Relaxed structures from a DFT study of Pb on Si's site at the 30° Shockley partial in Si (Fd-3m)

They can include metastable forms and reference structures, such as a clean host or a free molecule. Learned potentials proposed many of the starting structures, and made any amorphous part.

The defect in the perfect supercell (PbSi575, charge -2), relaxed in r2SCAN:
576
Lattice="20.0042 -18.8602 0 20.0042 18.8602 0 0 0 15.3993" pbc="T T T"
Si 20.004 -16.503 0.001
Si 22.226 -15.72 0.001
Si 15.559 -13.356 0.001
Si 22.224 -13.362 0.001
Si 17.782 -12.572 0.001
Si 24.446 -12.579 0.001
Si 11.113 -10.215 0
Si 17.78 -10.216 0.001
Si 24.444 -10.221 0.002
Si 13.336 -9.43 0
Si 20.003 -9.432 0
Si 26.665 -9.436 0.002
Si 13.335 -7.073 0
Si 19.999 -7.075 0
Si 26.632 -7.075 0.019
Si 8.892 -6.287 0
Si 15.557 -6.288 0
Si 22.22 -6.288 0.001
Si 28.842 -6.289 0.026
Si 8.891 -3.929 0
Si 15.558 -3.931 0
Si 22.224 -3.931 0
Si 35.562 -3.928 0.004
Si 4.446 -3.144 0
Si 11.114 -3.144 0
Si 17.781 -3.146 0
Si 24.446 -3.144 0.001
Si 31.102 -3.095 0.026
Si 4.446 -0.787 0.001
Si 11.114 -0.787 0
Si 17.782 -0.79 0
Si 24.449 -0.786 0
Si 37.788 -0.784 0.001
Si 31.105 -0.749 0.02
Si 0.002 -0.001 0.002
Si 6.668 -0.002 0.001
Si 13.336 -0.002 0
Si 20.004 -0.003 0
Si 26.671 0.001 0.001
Si 33.341 0.008 0.002
Si 6.667 2.355 0.001
Si 13.337 2.355 0
Si 20.005 2.355 0
Si 26.672 2.359 0.001
Si 33.341 2.364 0.002
Si 8.891 3.139 0.001
Si 15.561 3.137 -0.001
Si 22.227 3.142 0
Si 28.892 3.149 0.001
Si 35.564 3.148 0.002
Si 8.889 5.496 0.001
Si 15.562 5.494 0
Si 22.228 5.499 0
Si 28.894 5.506 0
Si 11.113 6.284 0.001
Si 17.784 6.283 0.001
Si 24.45 6.286 0
Si 31.117 6.288 0
Si 11.111 8.643 0.004
Si 17.786 8.64 0.002
Si 24.451 8.644 0
Si 13.355 9.383 0.029
Si 20.008 9.428 0.001
Si 26.673 9.431 0
Si 20.011 11.786 0.001
Si 26.674 11.788 0
Si 15.609 12.57 0.031
Si 22.232 12.572 0
Si 22.228 14.93 0
Si 17.782 15.716 0.001
Si 13.443 11.711 0.176
Si 18.893 -15.718 1.926
Si 18.891 -13.36 1.926
Si 25.56 -13.362 1.926
Si 14.447 -12.571 1.926
Si 21.113 -12.576 1.926
Si 14.447 -10.215 1.926
Si 21.112 -10.219 1.926
Si 27.78 -10.219 1.926
Si 10.002 -9.43 1.925
Si 16.669 -9.43 1.925
Si 23.333 -9.433 1.927
Si 10.003 -7.072 1.924
Si 16.668 -7.073 1.925
Si 23.318 -7.075 1.933
Si 30.005 -7.078 1.924
Si 12.225 -6.287 1.924
Si 18.89 -6.289 1.925
Si 25.533 -6.287 1.939
Si 5.558 -3.93 1.925
Si 12.225 -3.93 1.925
Si 18.892 -3.933 1.924
Si 25.556 -3.929 1.927
Si 32.234 -3.927 1.924
Si 7.78 -3.145 1.925
Si 14.447 -3.145 1.925
Si 21.114 -3.145 1.925
Si 27.781 -3.143 1.924
Si 34.455 -3.14 1.929
Si 1.114 -0.786 1.926
Si 7.78 -0.788 1.926
Si 14.448 -0.788 1.925
Si 21.115 -0.788 1.925
Si 27.781 -0.783 1.927
Si 34.452 -0.782 1.926
Si 3.336 -0.001 1.926
Si 10.002 -0.003 1.926
Si 16.671 -0.005 1.924
Si 23.337 -0.001 1.925
Si 29.996 0.026 1.939
Si 36.675 0.001 1.926
Si 3.335 2.357 1.926
Si 10.002 2.354 1.926
Si 16.672 2.352 1.924
Si 23.338 2.356 1.925
Si 30.001 2.377 1.933
Si 36.674 2.358 1.926
Si 5.557 3.141 1.926
Si 12.225 3.139 1.926
Si 18.894 3.14 1.925
Si 25.56 3.143 1.925
Si 32.228 3.149 1.927
Si 12.226 5.495 1.927
Si 18.895 5.497 1.925
Si 25.561 5.501 1.925
Si 32.229 5.505 1.926
Si 7.778 6.284 1.926
Si 14.457 6.257 1.938
Si 21.117 6.285 1.925
Si 27.783 6.289 1.925
Si 14.463 8.605 1.946
Si 21.119 8.642 1.926
Si 27.784 8.646 1.925
Si 9.999 9.425 1.928
Si 16.677 9.424 1.929
Si 23.341 9.429 1.925
Si 16.71 11.785 1.946
Si 23.343 11.787 1.925
Si 18.923 12.572 1.938
Si 25.564 12.574 1.925
Si 18.898 14.931 1.927
Si 21.119 15.717 1.926
Si 32.232 -6.289 1.971
Si 13.334 -7.073 3.85
Si 8.893 -6.287 3.849
Si 15.555 -6.288 3.849
Si 28.892 -6.288 3.848
Si 8.892 -3.93 3.85
Si 15.558 -3.931 3.85
Si 28.895 -3.93 3.848
Si 11.114 -3.145 3.85
Si 17.781 -3.148 3.849
Si 31.117 -3.142 3.848
Si 17.783 -0.792 3.848
Si 13.337 -0.004 3.85
Si 20.004 -0.003 3.849
Si 20.005 2.354 3.849
Si 22.227 3.141 3.849
Si 22.229 5.499 3.849
Si 24.45 6.286 3.849
Si 24.452 8.643 3.85
Si 26.673 9.432 3.849
Si 26.676 11.789 3.849
Si 20.004 -16.503 3.851
Si 22.227 -15.718 3.85
Si 15.557 -13.359 3.851
Si 22.226 -13.361 3.85
Si 17.78 -12.575 3.851
Si 24.449 -12.575 3.85
Si 11.113 -10.214 3.85
Si 17.779 -10.217 3.851
Si 24.447 -10.218 3.85
Si 13.335 -9.43 3.85
Si 20.001 -9.432 3.851
Si 26.669 -9.432 3.851
Si 19.995 -7.075 3.853
Si 26.667 -7.074 3.85
Si 22.214 -6.288 3.856
Si 22.224 -3.931 3.851
Si 35.567 -3.93 3.852
Si 4.448 -3.143 3.85
Si 24.447 -3.143 3.851
Si 4.447 -0.786 3.851
Si 11.114 -0.788 3.85
Si 24.447 -0.786 3.851
Si 31.116 -0.782 3.85
Si 37.787 -0.786 3.85
Si 0.001 -0.001 3.85
Si 6.67 -0.001 3.85
Si 26.669 0 3.851
Si 33.34 0.002 3.85
Si 6.669 2.357 3.85
Si 13.337 2.353 3.85
Si 26.671 2.358 3.851
Si 33.339 2.36 3.851
Si 8.891 3.141 3.85
Si 15.564 3.127 3.855
Si 35.562 3.144 3.85
Si 28.89 3.153 3.856
Si 8.891 5.499 3.85
Si 15.568 5.48 3.859
Si 28.892 5.509 3.853
Si 11.115 6.283 3.851
Si 17.786 6.28 3.852
Si 31.116 6.289 3.851
Si 11.115 8.641 3.852
Si 17.788 8.638 3.853
Si 13.339 9.423 3.852
Si 20.01 9.427 3.852
Si 13.341 11.784 3.874
Si 20.025 11.785 3.859
Si 15.566 12.572 3.853
Si 22.242 12.573 3.855
Si 22.231 14.931 3.851
Si 17.785 15.716 3.851
Si 18.892 -15.718 5.775
Si 18.892 -13.36 5.775
Si 25.561 -13.361 5.775
Si 14.446 -12.574 5.775
Si 21.114 -12.575 5.775
Si 14.446 -10.216 5.775
Si 21.113 -10.218 5.775
Si 27.783 -10.217 5.775
Si 10.002 -9.429 5.775
Si 16.667 -9.431 5.775
Si 23.335 -9.432 5.775
Si 10.003 -7.072 5.775
Si 16.663 -7.074 5.775
Si 23.334 -7.074 5.775
Si 30.004 -7.074 5.775
Si 12.224 -6.287 5.775
Si 18.883 -6.289 5.775
Si 25.557 -6.288 5.775
Si 32.228 -6.287 5.775
Si 5.56 -3.929 5.775
Si 12.225 -3.931 5.775
Si 18.891 -3.932 5.775
Si 25.56 -3.93 5.775
Si 32.229 -3.928 5.775
Si 7.782 -3.144 5.775
Si 14.447 -3.146 5.775
Si 21.113 -3.144 5.775
Si 27.783 -3.144 5.775
Si 34.452 -3.143 5.775
Si 1.113 -0.786 5.775
Si 7.781 -0.786 5.775
Si 14.448 -0.789 5.775
Si 21.113 -0.787 5.775
Si 27.782 -0.786 5.775
Si 34.452 -0.785 5.775
Si 3.336 -0.001 5.775
Si 10.004 -0.002 5.775
Si 16.673 -0.013 5.774
Si 23.335 0 5.775
Si 30.005 0.001 5.775
Si 36.675 0 5.775
Si 16.677 2.341 5.774
Si 3.335 2.357 5.775
Si 10.003 2.356 5.775
Si 23.337 2.357 5.775
Si 30.005 2.36 5.775
Si 36.674 2.357 5.775
Si 5.557 3.142 5.775
Si 12.226 3.139 5.775
Si 18.895 3.137 5.775
Si 25.558 3.144 5.775
Si 32.227 3.145 5.775
Si 12.227 5.497 5.775
Si 18.898 5.495 5.775
Si 25.56 5.501 5.775
Si 32.228 5.502 5.775
Si 7.779 6.285 5.775
Si 14.451 6.277 5.775
Si 21.119 6.283 5.775
Si 27.78 6.294 5.775
Si 14.451 8.636 5.775
Si 21.122 8.64 5.775
Si 27.783 8.649 5.775
Si 10.002 9.428 5.775
Si 16.674 9.427 5.775
Si 23.343 9.428 5.775
Si 16.678 11.786 5.775
Si 23.354 11.786 5.775
Si 18.902 12.572 5.775
Si 25.572 12.574 5.775
Si 18.897 14.93 5.775
Si 21.119 15.716 5.775
Si 20.004 -16.503 7.7
Si 22.227 -15.718 7.7
Si 15.557 -13.359 7.7
Si 22.226 -13.361 7.7
Si 17.78 -12.575 7.699
Si 24.448 -12.575 7.7
Si 11.113 -10.214 7.7
Si 17.779 -10.217 7.7
Si 24.447 -10.218 7.7
Si 13.335 -9.43 7.7
Si 20.001 -9.432 7.699
Si 26.669 -9.432 7.699
Si 13.334 -7.073 7.7
Si 19.994 -7.075 7.696
Si 26.667 -7.074 7.7
Si 8.893 -6.287 7.701
Si 15.555 -6.288 7.701
Si 22.213 -6.288 7.694
Si 28.892 -6.289 7.701
Si 8.892 -3.93 7.7
Si 15.558 -3.931 7.7
Si 22.224 -3.931 7.699
Si 28.895 -3.93 7.701
Si 35.567 -3.93 7.698
Si 4.448 -3.143 7.7
Si 11.114 -3.145 7.7
Si 17.781 -3.148 7.701
Si 24.447 -3.143 7.698
Si 31.117 -3.142 7.701
Si 4.447 -0.786 7.7
Si 11.114 -0.788 7.7
Si 17.782 -0.792 7.702
Si 24.447 -0.786 7.698
Si 31.116 -0.782 7.7
Si 37.787 -0.786 7.7
Si 0.001 0 7.7
Si 6.67 -0.001 7.7
Si 13.337 -0.004 7.7
Si 20.004 -0.003 7.7
Si 26.669 0 7.698
Si 33.34 0.002 7.699
Si 6.669 2.357 7.7
Si 13.337 2.353 7.699
Si 20.005 2.354 7.7
Si 26.671 2.358 7.699
Si 33.339 2.36 7.7
Si 8.892 3.141 7.7
Si 15.564 3.127 7.694
Si 22.227 3.141 7.7
Si 35.562 3.144 7.7
Si 28.89 3.153 7.694
Si 8.891 5.499 7.7
Si 15.568 5.479 7.69
Si 22.229 5.499 7.701
Si 28.892 5.508 7.697
Si 11.114 6.283 7.699
Si 17.786 6.28 7.698
Si 24.45 6.286 7.7
Si 31.116 6.289 7.699
Si 11.115 8.641 7.698
Si 17.788 8.638 7.697
Si 24.452 8.643 7.701
Si 13.339 9.423 7.697
Si 20.01 9.426 7.698
Si 26.673 9.432 7.701
Si 13.34 11.784 7.676
Si 20.025 11.785 7.691
Si 26.677 11.789 7.702
Si 15.566 12.572 7.697
Si 22.242 12.573 7.696
Si 22.231 14.931 7.7
Si 17.785 15.716 7.699
Si 18.893 -15.718 9.624
Si 18.891 -13.36 9.624
Si 25.56 -13.362 9.624
Si 14.447 -12.571 9.624
Si 21.113 -12.576 9.624
Si 14.447 -10.215 9.625
Si 21.112 -10.219 9.624
Si 27.78 -10.219 9.624
Si 10.003 -9.43 9.625
Si 16.669 -9.43 9.624
Si 23.332 -9.433 9.623
Si 10.003 -7.072 9.626
Si 16.667 -7.073 9.625
Si 23.317 -7.075 9.617
Si 30.005 -7.078 9.626
Si 12.225 -6.287 9.626
Si 18.889 -6.289 9.624
Si 25.532 -6.287 9.61
Si 32.231 -6.289 9.579
Si 5.558 -3.929 9.625
Si 12.225 -3.93 9.625
Si 18.892 -3.932 9.625
Si 25.556 -3.929 9.623
Si 32.233 -3.927 9.626
Si 7.78 -3.145 9.625
Si 14.447 -3.145 9.625
Si 21.114 -3.145 9.624
Si 27.781 -3.143 9.625
Si 34.455 -3.14 9.621
Si 1.114 -0.786 9.624
Si 7.78 -0.788 9.625
Si 14.448 -0.788 9.625
Si 21.115 -0.788 9.625
Si 27.78 -0.783 9.623
Si 34.452 -0.782 9.624
Si 3.336 -0.001 9.624
Si 10.003 -0.003 9.624
Si 16.671 -0.005 9.625
Si 23.337 -0.001 9.624
Si 29.996 0.025 9.61
Si 36.675 0.001 9.624
Si 3.335 2.357 9.624
Si 10.002 2.354 9.624
Si 16.672 2.352 9.625
Si 23.338 2.356 9.625
Si 30.001 2.377 9.618
Si 36.674 2.358 9.625
Si 5.557 3.141 9.624
Si 12.225 3.139 9.624
Si 18.894 3.14 9.625
Si 25.56 3.143 9.624
Si 32.228 3.149 9.623
Si 12.226 5.495 9.623
Si 18.895 5.497 9.624
Si 25.561 5.501 9.625
Si 32.229 5.505 9.624
Si 7.778 6.284 9.624
Si 14.458 6.256 9.611
Si 21.117 6.285 9.625
Si 27.783 6.289 9.625
Si 14.463 8.604 9.604
Si 21.119 8.642 9.624
Si 27.784 8.646 9.625
Si 9.999 9.425 9.621
Si 16.677 9.424 9.621
Si 23.341 9.429 9.625
Si 16.709 11.785 9.604
Si 23.343 11.787 9.625
Si 18.922 12.572 9.612
Si 25.564 12.574 9.626
Si 18.898 14.931 9.623
Si 21.119 15.717 9.624
Si 13.443 11.71 11.373
Si 20.004 -16.503 11.549
Si 22.226 -15.719 11.549
Si 15.559 -13.356 11.549
Si 22.224 -13.362 11.549
Si 17.782 -12.572 11.549
Si 24.446 -12.579 11.549
Si 17.78 -10.216 11.549
Si 24.444 -10.221 11.548
Si 13.336 -9.43 11.55
Si 20.003 -9.432 11.549
Si 26.665 -9.436 11.548
Si 19.999 -7.075 11.55
Si 26.631 -7.075 11.53
Si 15.557 -6.288 11.55
Si 22.22 -6.288 11.549
Si 28.841 -6.29 11.524
Si 15.558 -3.931 11.55
Si 22.224 -3.931 11.549
Si 35.562 -3.928 11.546
Si 11.114 -3.144 11.55
Si 17.781 -3.146 11.549
Si 24.446 -3.144 11.548
Si 31.102 -3.096 11.524
Si 11.114 -0.787 11.55
Si 17.782 -0.79 11.55
Si 24.449 -0.786 11.549
Si 37.788 -0.784 11.549
Si 31.105 -0.749 11.53
Si 0.002 -0.001 11.549
Si 6.668 -0.002 11.549
Si 13.336 -0.002 11.55
Si 20.004 -0.002 11.549
Si 26.671 0.001 11.549
Si 33.341 0.008 11.548
Si 6.667 2.355 11.549
Si 13.337 2.355 11.55
Si 20.005 2.355 11.55
Si 26.672 2.359 11.549
Si 33.341 2.364 11.548
Si 8.891 3.139 11.549
Si 22.227 3.142 11.55
Si 28.892 3.149 11.549
Si 35.564 3.148 11.549
Si 8.889 5.496 11.549
Si 15.562 5.494 11.549
Si 22.228 5.499 11.55
Si 11.113 6.284 11.549
Si 17.784 6.282 11.549
Si 24.45 6.286 11.55
Si 31.117 6.288 11.55
Si 11.111 8.643 11.546
Si 17.786 8.64 11.548
Si 24.451 8.644 11.55
Si 13.355 9.381 11.52
Si 20.008 9.428 11.549
Si 26.673 9.431 11.55
Si 20.011 11.786 11.55
Si 15.608 12.57 11.52
Si 17.782 15.716 11.549
Si 11.113 -10.215 11.55
Si 13.335 -7.073 11.55
Si 8.892 -6.286 11.55
Si 8.891 -3.929 11.55
Si 28.891 -3.928 11.553
Si 4.446 -3.144 11.55
Si 4.446 -0.787 11.55
Si 15.561 3.138 11.55
Si 28.894 5.506 11.55
Si 26.674 11.788 11.55
Si 22.232 12.572 11.551
Si 22.228 14.93 11.55
Si 18.9 -15.709 13.475
Si 18.896 -13.354 13.475
Si 25.546 -13.378 13.475
Si 14.447 -12.572 13.475
Si 21.117 -12.572 13.475
Si 27.756 -10.254 13.474
Si 14.447 -10.216 13.475
Si 21.115 -10.216 13.475
Si 10.003 -9.429 13.475
Si 16.669 -9.431 13.475
Si 23.336 -9.431 13.474
Si 10.003 -7.072 13.475
Si 16.668 -7.074 13.475
Si 23.33 -7.073 13.474
Si 29.794 -7.149 13.474
Si 12.225 -6.287 13.475
Si 18.889 -6.289 13.474
Si 25.55 -6.287 13.474
Pb 32.227 -6.288 13.474
Si 5.558 -3.929 13.475
Si 12.225 -3.93 13.475
Si 18.892 -3.932 13.474
Si 25.556 -3.929 13.474
Si 32.229 -3.707 13.475
Si 7.78 -3.144 13.475
Si 14.447 -3.145 13.475
Si 21.114 -3.145 13.474
Si 27.777 -3.14 13.474
Si 34.482 -3.096 13.475
Si 1.11 -0.79 13.475
Si 7.78 -0.787 13.475
Si 14.448 -0.788 13.475
Si 21.115 -0.788 13.474
Si 27.782 -0.782 13.475
Si 34.476 -0.749 13.475
Si 3.331 -0.006 13.475
Si 10.003 -0.001 13.475
Si 16.671 -0.005 13.474
Si 23.337 -0.001 13.474
Si 30.003 0.008 13.475
Si 36.693 0.024 13.475
Si 3.328 2.349 13.475
Si 10.002 2.356 13.475
Si 16.672 2.352 13.474
Si 23.338 2.357 13.475
Si 30.004 2.365 13.475
Si 36.683 2.375 13.475
Si 5.549 3.13 13.475
Si 12.225 3.141 13.475
Si 18.893 3.14 13.474
Si 25.56 3.144 13.475
Si 32.229 3.146 13.475
Si 12.225 5.5 13.474
Si 18.894 5.498 13.475
Si 25.561 5.501 13.475
Si 32.229 5.503 13.475
Si 7.761 6.258 13.475
Si 14.449 6.283 13.474
Si 21.117 6.285 13.475
Si 27.783 6.29 13.475
Si 14.453 8.641 13.474
Si 21.118 8.643 13.475
Si 27.784 8.647 13.475
Si 9.965 9.383 13.474
Si 16.676 9.424 13.474
Si 23.34 9.429 13.475
Si 16.673 11.781 13.475
Si 23.343 11.787 13.475
Si 18.895 12.571 13.475
Si 25.564 12.574 13.475
Si 18.891 14.929 13.475
Si 21.115 15.713 13.475
Si 28.891 -3.928 15.396
